Relaxed structures: Ia-3 Sc2O3(110) on F-43m BeTe(110)

2 cells of Sc2O3(110) on 6 of BeTe(110), with [001] along [1-1-1]; the film is strained by −0.7% and −0.7% in the plane and +0.7% along its normal. The learned potential PET-MAD placed the film on the substrate, for up to three pairs of terminations. DFT then relaxed up to 6 Å on each side of the interface, with the rest of the substrate held and the rest of the film rigid, and the same atoms of each slab alone.

The strained slab of Ia-3 Sc2O3(110) alone (144 O and 96 Sc atoms), relaxed in r2SCAN+rVV10:
240
Lattice="7.983 5.6448 0 -7.983 11.2897 0 0 0 33.6" pbc="T T F"
O 5.637 8.782 6.987
O -2.346 11.604 6.987
O 3.672 2.899 7.064
O 3.672 11.366 7.064
O 0.144 0.693 7.206
Sc 3.931 4.895 7.236
O 3.429 6.892 7.228
Sc -4.052 7.718 7.236
O 0.145 9.161 7.205
O -4.554 9.715 7.228
Sc -2.283 5.111 7.401
Sc 1.698 7.966 7.438
Sc -6.285 10.789 7.438
Sc -2.283 13.578 7.401
Sc -0.491 2.57 7.587
O 5.795 4.453 7.579
O -0.276 4.663 7.587
O -2.187 7.276 7.579
Sc -0.491 11.037 7.587
O -0.276 13.131 7.587
Sc 4.558 8.117 8.596
Sc -3.425 10.939 8.596
O 0.728 6.987 8.842
O 0.729 15.455 8.842
O 2.922 4.68 8.916
Sc 6.997 5.375 8.924
O -5.061 7.503 8.916
Sc -0.986 8.198 8.925
O 2.602 8.944 8.894
O -5.381 11.766 8.894
Sc 2.993 2.535 8.99
Sc 2.993 11.002 8.99
O 6.428 7.375 9.137
O -1.555 10.197 9.137
O 0.96 2.819 9.157
O -3.012 4.536 9.185
O 0.96 11.287 9.157
O -3.012 13.004 9.185
Sc 0.822 4.924 9.252
Sc 0.822 13.391 9.252
O 5.725 4.565 10.414
O -2.258 7.387 10.414
O 3.956 7.237 10.488
Sc 1.88 7.767 10.539
O -4.027 10.059 10.488
Sc -6.103 10.589 10.539
O -0.614 4.407 10.694
O -0.614 12.875 10.694
O 0.059 0.258 10.812
Sc -0.269 2.326 10.767
Sc 3.725 5.162 10.785
Sc -4.258 7.984 10.785
O 0.059 8.725 10.812
Sc -0.269 10.793 10.767
O 3.49 3.071 11.011
Sc -2.419 5.36 11.009
O 3.49 11.538 11.011
Sc -2.419 13.827 11.009
O 1.713 5.774 11.084
O 1.713 14.242 11.084
Sc 6.577 5.357 12.24
Sc -1.406 8.18 12.24
O 1.001 2.94 12.331
O 2.44 8.571 12.341
O -5.543 11.393 12.341
O 1.001 11.407 12.331
O 6.489 7.497 12.398
O -1.494 10.32 12.398
Sc 0.448 4.96 12.493
Sc 4.435 7.778 12.494
Sc -3.548 10.6 12.494
Sc 0.448 13.427 12.493
O 4.518 5.631 12.646
O -3.465 8.453 12.646
O 4.851 9.809 12.591
O -3.132 12.631 12.591
Sc 2.867 2.138 12.745
O -1.274 6.154 12.656
Sc 2.867 10.605 12.745
O -1.274 14.622 12.656
O 1.634 5.899 13.923
O 1.634 14.366 13.923
Sc -0.132 2.135 13.994
O 7.66 5.636 13.998
O -0.323 8.459 13.998
Sc -0.132 10.602 13.994
O 3.869 3.337 14.174
Sc -2.262 5.16 14.245
O -4.113 6.16 14.174
Sc 1.729 7.982 14.244
Sc -6.254 10.804 14.244
Sc -2.262 13.627 14.245
O -0.413 4.157 14.318
O -0.413 12.625 14.318
Sc 3.588 5.36 14.496
O 3.781 7.504 14.491
Sc -4.395 8.183 14.496
O -4.202 10.326 14.491
O 1.822 1.597 14.567
O 1.822 10.064 14.567
Sc 0.591 5.359 15.743
Sc 0.591 13.826 15.743
O -1.061 1.864 15.844
O 4.729 9.807 15.833
O -1.061 10.332 15.844
O -3.254 12.63 15.833
O -1.395 6.155 15.899
O -1.395 14.622 15.899
Sc 3.008 2.533 15.996
Sc 7.005 5.363 15.996
Sc -0.978 8.185 15.996
Sc 3.008 11.001 15.996
O 4.95 5.644 16.093
O 1.016 7.394 16.149
O -3.033 8.466 16.093
O -6.967 10.216 16.149
O 2.456 4.557 16.158
Sc 4.863 7.781 16.248
Sc -3.12 10.604 16.248
O 2.456 13.024 16.158
O 1.729 1.731 17.425
O 1.729 10.198 17.425
O -0.037 4.43 17.5
Sc -2.118 4.964 17.496
O -0.037 12.898 17.5
Sc -2.118 13.432 17.496
Sc -0.269 2.337 17.747
Sc 3.723 5.158 17.748
O 3.398 7.236 17.676
Sc -4.26 7.98 17.748
O -4.585 10.058 17.676
Sc -0.269 10.805 17.747
O 4.05 3.082 17.821
O -3.933 5.904 17.821
O 7.485 5.887 17.994
Sc 1.583 8.178 17.999
O -0.498 8.71 17.994
Sc -6.399 11 17.999
O 5.718 8.588 18.071
O -2.265 11.41 18.071
Sc 2.586 2.535 19.246
Sc 2.586 11.002 19.246
O -1.551 5.748 19.346
O 4.993 5.762 19.336
O -2.99 8.585 19.336
O -1.551 14.216 19.346
O 2.497 4.675 19.403
O 2.497 13.142 19.403
Sc 0.443 4.955 19.5
Sc 4.44 7.782 19.499
Sc -3.543 10.605 19.499
Sc 0.443 13.423 19.5
O 0.859 6.986 19.596
O 0.859 15.453 19.596
O 0.526 2.809 19.652
O 2.718 8.977 19.661
O 0.526 11.276 19.652
O -5.265 11.799 19.661
Sc 6.859 4.96 19.751
Sc -1.124 7.782 19.751
O 5.625 8.721 20.928
O -2.358 11.543 20.928
O 3.668 2.814 21.003
Sc 3.859 4.957 20.999
Sc -4.124 7.779 20.999
O 3.668 11.281 21.003
O -0.122 0.515 21.179
Sc -2.262 5.16 21.25
O -0.122 8.982 21.179
Sc -2.262 13.627 21.25
O 3.579 6.98 21.324
Sc 1.73 7.982 21.251
O -4.404 9.802 21.324
Sc -6.253 10.805 21.251
Sc -0.404 2.538 21.501
O -0.21 4.681 21.497
Sc -0.404 11.005 21.501
O -0.21 13.149 21.497
O 5.814 4.42 21.572
O -2.169 7.242 21.572
Sc 4.595 8.194 22.721
Sc -3.388 11.017 22.721
O 2.896 4.69 22.821
O 0.732 6.971 22.818
O -5.087 7.512 22.821
O 0.732 15.438 22.818
O 2.584 8.987 22.886
O -5.399 11.81 22.886
Sc 3.008 2.538 22.953
Sc 6.993 5.374 22.976
Sc -0.99 8.197 22.976
Sc 3.008 11.006 22.953
O 0.96 2.816 23.087
O 6.451 7.388 23.148
O -1.532 10.211 23.148
O 0.96 11.283 23.087
O -2.964 4.575 23.163
Sc 0.873 4.937 23.199
O -2.964 13.043 23.163
Sc 0.873 13.404 23.199
O 5.677 4.56 24.413
O 3.917 7.215 24.408
O -2.306 7.382 24.413
O -4.066 10.038 24.408
Sc 1.839 7.785 24.466
Sc -6.144 10.608 24.466
O -0.603 4.391 24.671
O -0.603 12.858 24.671
O 0.042 0.239 24.782
Sc -0.265 2.285 24.833
Sc 3.691 5.148 24.765
Sc -4.292 7.97 24.765
O 0.042 8.706 24.782
Sc -0.265 10.753 24.833
O 3.452 3.053 24.935
O 3.452 11.521 24.935
Sc -2.419 5.336 25.08
O 1.7 5.763 25.087
Sc -2.419 13.803 25.08
O 1.7 14.23 25.087
Sc 6.439 5.352 26.133
Sc -1.544 8.174 26.133
O 6.402 7.427 26.232
O -1.581 10.249 26.232
Sc 0.395 4.946 26.307
Sc 4.445 7.754 26.288
O 2.438 8.55 26.27
Sc -3.538 10.576 26.288
O -5.545 11.372 26.27
Sc 0.395 13.414 26.307
O 1.045 3.031 26.436
O 1.045 11.498 26.436
Sc 2.798 1.977 26.478
O 4.74 9.825 26.515
Sc 2.798 10.445 26.478
O -3.243 12.647 26.515
O 4.445 5.679 26.58
O -1.071 6.257 26.6
O -3.538 8.501 26.58
O -1.071 14.724 26.6
